Relaxed structures: Pmc21 ScAlN2(010) [wurtzite (10-10)] on Fm-3m NdN(100)

5 cells of ScAlN2(010) on 6 of NdN(100), with [201] along [01-3]; the film is strained by −1.1% and −2.1% in the plane and +1.6% along its normal. The learned potential PET-MAD placed the film on the substrate, for up to three pairs of terminations. DFT then relaxed up to 6 Å on each side of the interface, with the rest of the substrate held and the rest of the film rigid, and the same atoms of each slab alone.

The interface (40 Al, 134 N, 54 Nd and 40 Sc atoms), relaxed in r2SCAN+rVV10:
268
Lattice="3.6376 7.2753 0 -7.2753 7.2753 0 0 0 60.48" pbc="T T F"
Nd 0.001 0.001 7.618
Nd -3.636 3.639 7.618
Nd 0.002 3.639 7.618
Nd -3.636 7.277 7.618
Nd 0.001 7.277 7.618
Nd -3.636 10.914 7.618
N -1.821 5.45 7.736
N 1.816 5.45 7.736
N -5.459 9.088 7.736
N -1.821 9.088 7.736
N 1.816 9.088 7.736
N -1.821 12.726 7.736
N -0.002 0.002 10.112
N -3.639 3.64 10.112
N -0.001 3.64 10.112
N -3.639 7.278 10.112
N -0.002 7.278 10.112
N -3.639 10.915 10.112
Nd -1.817 1.819 10.213
Nd -5.455 5.456 10.213
Nd -1.817 5.456 10.213
Nd 1.82 5.456 10.213
Nd -5.455 9.094 10.213
Nd -1.817 9.094 10.213
Nd 0 0 12.874
N -1.819 1.819 12.874
Nd -3.638 3.638 12.874
Nd 0 3.638 12.874
N -5.457 5.457 12.874
N -1.819 5.457 12.874
N 1.819 5.457 12.874
Nd -3.638 7.275 12.874
Nd 0 7.275 12.874
N -5.457 9.094 12.874
N -1.819 9.094 12.874
Nd -3.638 10.913 12.874
N 0 0 15.447
Nd -1.819 1.819 15.447
N -3.638 3.638 15.447
N 0 3.638 15.447
Nd -5.456 5.457 15.447
Nd -1.819 5.457 15.447
Nd 1.819 5.457 15.447
N -3.638 7.275 15.447
N 0 7.275 15.447
Nd -5.457 9.094 15.447
Nd -1.819 9.094 15.447
N -3.638 10.913 15.447
Nd 0 0 18.019
N -1.819 1.819 18.019
Nd -3.638 3.638 18.019
Nd 0 3.638 18.019
N -5.457 5.457 18.019
N -1.819 5.457 18.019
N 1.819 5.457 18.019
Nd -3.638 7.275 18.019
Nd 0 7.275 18.019
N -5.457 9.094 18.019
N -1.819 9.094 18.019
Nd -3.638 10.913 18.019
N 0 0 20.591
Nd -1.819 1.819 20.591
N -3.638 3.638 20.591
N 0 3.638 20.591
Nd -5.456 5.457 20.591
Nd -1.819 5.457 20.591
Nd 1.819 5.457 20.591
N -3.638 7.275 20.591
N 0 7.275 20.591
Nd -5.457 9.094 20.591
Nd -1.819 9.094 20.591
N -3.638 10.913 20.591
Nd 0 0 23.163
N -1.819 1.819 23.163
Nd -3.638 3.638 23.163
Nd 0 3.638 23.163
N -5.456 5.457 23.163
N -1.819 5.457 23.163
N 1.819 5.457 23.163
Nd -3.638 7.275 23.163
Nd 0 7.275 23.163
N -5.457 9.094 23.163
N -1.819 9.094 23.163
Nd -3.638 10.913 23.163
N 0.03 3.647 25.722
Nd -1.816 5.464 25.679
Nd 1.834 5.474 25.678
N -3.574 7.278 25.724
N 0.062 7.289 25.686
Nd -5.41 9.12 25.687
N -3.632 10.914 25.723
N 3.517 7.292 25.826
Nd -1.761 9.117 25.807
Nd 1.721 9.067 25.8
N -0.082 10.929 25.753
Nd -1.887 12.668 25.801
N -1.707 5.369 28.022
N -5.347 8.867 28.005
Nd -0.082 3.593 28.067
Nd -3.565 7.217 28.069
N -2.005 12.891 28.241
Nd -7.148 7.432 28.33
N -1.985 2.12 28.517
Nd -3.663 3.91 28.567
Nd 0.057 7.033 28.646
N -1.854 8.88 28.569
Nd -3.693 10.724 28.611
N 1.703 5.049 28.949
Sc -2.022 2.341 30.78
N -3.536 5.261 30.802
Sc -1.624 8.682 30.809
Sc 0.824 4.14 30.901
N -0.566 6.734 30.918
Sc -4.518 7.117 30.966
N 2.502 7.783 30.983
N -5.637 9.493 31.027
N -2.798 10.971 30.956
Sc -3.805 12.923 31.005
Al -1.853 5.518 31.718
N -0.987 3.804 31.849
Al -1.091 11.402 31.815
Al 1.036 6.923 31.926
N -0.193 9.706 31.858
Al 0.402 1.134 31.953
N -3.195 8.21 32.021
Al -4.038 9.897 31.957
N -6.067 6.701 32.096
N 1.89 5.25 32.154
N -2.065 5.962 33.579
N -1.328 11.784 33.65
N 0.084 1.679 33.687
Al -0.755 3.369 33.71
N 0.811 7.503 33.66
Al -0.014 9.189 33.699
N -4.257 10.368 33.748
Al -5.812 6.181 33.848
Al -2.901 7.65 33.764
Al 2.171 4.756 33.897
N -2.365 2.946 34.709
N -4.525 7.277 34.749
N -1.62 8.732 34.716
N 0.508 4.411 34.755
Sc -3.305 4.86 34.773
Sc -0.441 6.345 34.77
Sc 2.472 7.805 34.792
Sc -5.516 9.2 34.812
Sc -2.565 10.647 34.808
N -3.816 13.142 34.775
Sc -2.237 2.679 36.865
Sc 0.673 4.134 36.865
N -3.454 5.117 36.918
N -0.543 6.572 36.918
Sc -4.419 7.044 36.865
N 2.367 8.027 36.918
Sc -1.509 8.499 36.865
N -5.636 9.482 36.918
N -2.726 10.937 36.918
Sc -3.692 12.865 36.865
Al 0.353 1.135 37.879
Al -1.829 5.501 37.879
Al 1.081 6.956 37.879
Al -4.012 9.866 37.879
Al -1.102 11.321 37.879
N -0.989 3.821 38.003
N 1.922 5.276 38.003
N -6.081 6.731 38.003
N -3.171 8.186 38.003
N -0.261 9.641 38.003
N 0.103 1.639 39.654
N -2.08 6.005 39.654
N 0.83 7.46 39.654
N -4.263 10.37 39.654
N -1.353 11.825 39.654
Al -0.738 3.319 39.779
Al 2.173 4.774 39.779
Al -5.83 6.229 39.779
Al -2.92 7.684 39.779
Al -0.01 9.139 39.779
N -2.362 2.935 40.741
N 0.548 4.39 40.741
N -4.544 7.3 40.741
N -1.634 8.755 40.741
N -3.817 13.121 40.741
Sc -3.328 4.862 40.793
Sc -0.418 6.317 40.793
Sc 2.493 7.772 40.793
Sc -5.51 9.227 40.793
Sc -2.6 10.682 40.793
Sc -2.237 2.679 42.873
Sc 0.673 4.134 42.873
N -3.454 5.117 42.926
N -0.543 6.572 42.926
Sc -4.419 7.044 42.873
N 2.367 8.027 42.926
Sc -1.509 8.499 42.873
N -5.636 9.482 42.926
N -2.726 10.937 42.926
Sc -3.692 12.865 42.873
Al 0.353 1.135 43.888
Al -1.829 5.501 43.888
Al 1.081 6.956 43.888
Al -4.012 9.866 43.888
Al -1.102 11.321 43.888
N -0.989 3.821 44.012
N 1.922 5.276 44.012
N -6.081 6.731 44.012
N -3.171 8.186 44.012
N -0.261 9.641 44.012
N 0.103 1.639 45.663
N -2.08 6.005 45.663
N 0.83 7.46 45.663
N -4.263 10.37 45.663
N -1.353 11.825 45.663
Al -0.738 3.319 45.788
Al 2.173 4.774 45.788
Al -5.83 6.229 45.788
Al -2.92 7.684 45.788
Al -0.01 9.139 45.788
N -2.362 2.935 46.75
N 0.548 4.39 46.75
N -4.544 7.3 46.75
N -1.634 8.755 46.75
N -3.817 13.121 46.75
Sc -3.328 4.862 46.802
Sc -0.418 6.317 46.802
Sc 2.493 7.772 46.802
Sc -5.51 9.227 46.802
Sc -2.6 10.682 46.802
Sc -2.234 2.683 48.875
Sc 0.676 4.138 48.875
N -3.451 5.116 48.925
N -0.541 6.571 48.925
Sc -4.417 7.048 48.875
N 2.369 8.026 48.925
Sc -1.507 8.504 48.875
N -5.634 9.481 48.925
N -2.724 10.936 48.925
Sc -3.689 12.869 48.875
Al 0.356 1.139 49.87
Al -1.827 5.504 49.87
Al 1.083 6.959 49.87
Al -4.01 9.869 49.87
Al -1.099 11.324 49.87
N -0.988 3.827 49.995
N 1.922 5.282 49.995
N -6.081 6.737 49.995
N -3.17 8.192 49.995
N -0.26 9.647 49.995
N 0.097 1.655 51.66
N -2.086 6.02 51.66
N 0.824 7.475 51.66
N -4.269 10.385 51.66
N -1.358 11.84 51.66
Al -0.762 3.373 51.815
Al 2.148 4.828 51.815
Al -5.855 6.283 51.815
Al -2.945 7.738 51.815
Al -0.034 9.193 51.815
N -2.399 3.008 52.7
N 0.511 4.463 52.7
Sc -3.318 4.845 52.725
Sc -0.408 6.3 52.725
N -4.582 7.373 52.7
Sc 2.502 7.755 52.725
N -1.672 8.828 52.7
Sc -5.5 9.21 52.725
Sc -2.59 10.665 52.725
N -3.854 13.194 52.7

The strained slab of Pmc21 ScAlN2(010) [wurtzite (10-10)] alone (40 Al, 80 N and 40 Sc atoms), relaxed in r2SCAN+rVV10:
160
Lattice="3.6376 7.2753 0 -7.2753 7.2753 0 0 0 35.84" pbc="T T F"
Sc -2.248 2.652 7.02
Sc 0.662 4.107 7.02
Sc -4.431 7.018 7.02
Sc -1.52 8.473 7.02
Sc -3.703 12.838 7.02
N -3.515 5.186 7.061
N -0.605 6.641 7.061
N 2.305 8.096 7.061
N -5.697 9.551 7.061
N -2.787 11.006 7.061
Al 0.31 1.175 7.938
Al -1.873 5.54 7.938
Al 1.037 6.995 7.938
Al -4.056 9.905 7.938
Al -1.145 11.36 7.938
N -1.013 3.82 8.089
N 1.897 5.275 8.089
N -6.106 6.73 8.089
N -3.196 8.185 8.089
N -0.286 9.641 8.089
N 0.081 1.633 9.754
N -2.102 5.998 9.754
N 0.808 7.453 9.754
N -4.284 10.363 9.754
N -1.374 11.818 9.754
Al -0.757 3.309 9.884
Al 2.153 4.764 9.884
Al -5.85 6.219 9.884
Al -2.94 7.674 9.884
Al -0.03 9.129 9.884
N -2.387 2.93 10.825
N 0.524 4.385 10.825
N -4.569 7.295 10.825
N -1.659 8.75 10.825
N -3.842 13.115 10.825
Sc -3.35 4.856 10.875
Sc -0.44 6.311 10.875
Sc 2.47 7.766 10.875
Sc -5.532 9.221 10.875
Sc -2.622 10.676 10.875
Sc -2.261 2.672 12.951
Sc 0.649 4.127 12.951
N -3.478 5.109 13.004
N -0.567 6.564 13.004
Sc -4.443 7.037 12.951
N 2.343 8.019 13.004
Sc -1.533 8.492 12.951
N -5.66 9.474 13.004
N -2.75 10.929 13.004
Sc -3.716 12.857 12.951
Al 0.329 1.128 13.966
Al -1.853 5.493 13.966
Al 1.057 6.948 13.966
Al -4.036 9.858 13.966
Al -1.126 11.313 13.966
N -1.013 3.814 14.09
N 1.898 5.269 14.09
N -6.105 6.724 14.09
N -3.195 8.179 14.09
N -0.285 9.634 14.09
N 0.079 1.632 15.741
N -2.104 5.997 15.741
N 0.806 7.452 15.741
N -4.287 10.362 15.741
N -1.376 11.818 15.741
Al -0.761 3.311 15.866
Al 2.149 4.766 15.866
Al -5.854 6.221 15.866
Al -2.944 7.676 15.866
Al -0.034 9.132 15.866
N -2.386 2.928 16.828
N 0.524 4.383 16.828
N -4.568 7.293 16.828
N -1.658 8.748 16.828
N -3.841 13.113 16.828
Sc -3.352 4.855 16.88
Sc -0.442 6.31 16.88
Sc 2.469 7.765 16.88
Sc -5.534 9.22 16.88
Sc -2.624 10.675 16.88
Sc -2.261 2.672 18.96
Sc 0.649 4.127 18.96
N -3.478 5.109 19.013
N -0.567 6.564 19.013
Sc -4.443 7.037 18.96
N 2.343 8.019 19.013
Sc -1.533 8.492 18.96
N -5.66 9.474 19.013
N -2.75 10.929 19.013
Sc -3.716 12.857 18.96
Al 0.329 1.128 19.974
Al -1.853 5.493 19.974
Al 1.057 6.948 19.974
Al -4.036 9.858 19.974
Al -1.126 11.313 19.974
N -1.013 3.814 20.099
N 1.898 5.269 20.099
N -6.105 6.724 20.099
N -3.195 8.179 20.099
N -0.285 9.634 20.099
N 0.079 1.632 21.75
N -2.104 5.997 21.75
N 0.806 7.452 21.75
N -4.287 10.362 21.75
N -1.376 11.818 21.75
Al -0.761 3.311 21.875
Al 2.149 4.766 21.875
Al -5.854 6.221 21.875
Al -2.944 7.676 21.875
Al -0.034 9.132 21.875
N -2.386 2.928 22.836
N 0.524 4.383 22.836
N -4.568 7.293 22.836
N -1.658 8.748 22.836
N -3.841 13.113 22.836
Sc -3.352 4.855 22.888
Sc -0.442 6.31 22.888
Sc 2.469 7.765 22.888
Sc -5.534 9.22 22.888
Sc -2.624 10.675 22.888
Sc -2.258 2.676 24.962
Sc 0.652 4.131 24.962
N -3.475 5.109 25.012
N -0.565 6.564 25.012
Sc -4.441 7.041 24.962
N 2.345 8.019 25.012
Sc -1.531 8.496 24.962
N -5.658 9.474 25.012
N -2.748 10.929 25.012
Sc -3.713 12.861 24.962
Al 0.332 1.131 25.957
Al -1.851 5.496 25.957
Al 1.059 6.951 25.957
Al -4.034 9.862 25.957
Al -1.123 11.317 25.957
N -1.012 3.82 26.082
N 1.898 5.275 26.082
N -6.105 6.73 26.082
N -3.194 8.185 26.082
N -0.284 9.64 26.082
N 0.073 1.647 27.747
N -2.11 6.012 27.747
N 0.8 7.467 27.747
N -4.293 10.377 27.747
N -1.382 11.833 27.747
Al -0.786 3.365 27.901
Al 2.124 4.82 27.901
Al -5.879 6.275 27.901
Al -2.969 7.73 27.901
Al -0.058 9.185 27.901
N -2.423 3.001 28.787
N 0.487 4.456 28.787
Sc -3.342 4.837 28.811
Sc -0.432 6.293 28.811
N -4.606 7.366 28.787
Sc 2.478 7.748 28.811
N -1.696 8.821 28.787
Sc -5.524 9.203 28.811
Sc -2.614 10.658 28.811
N -3.878 13.186 28.787
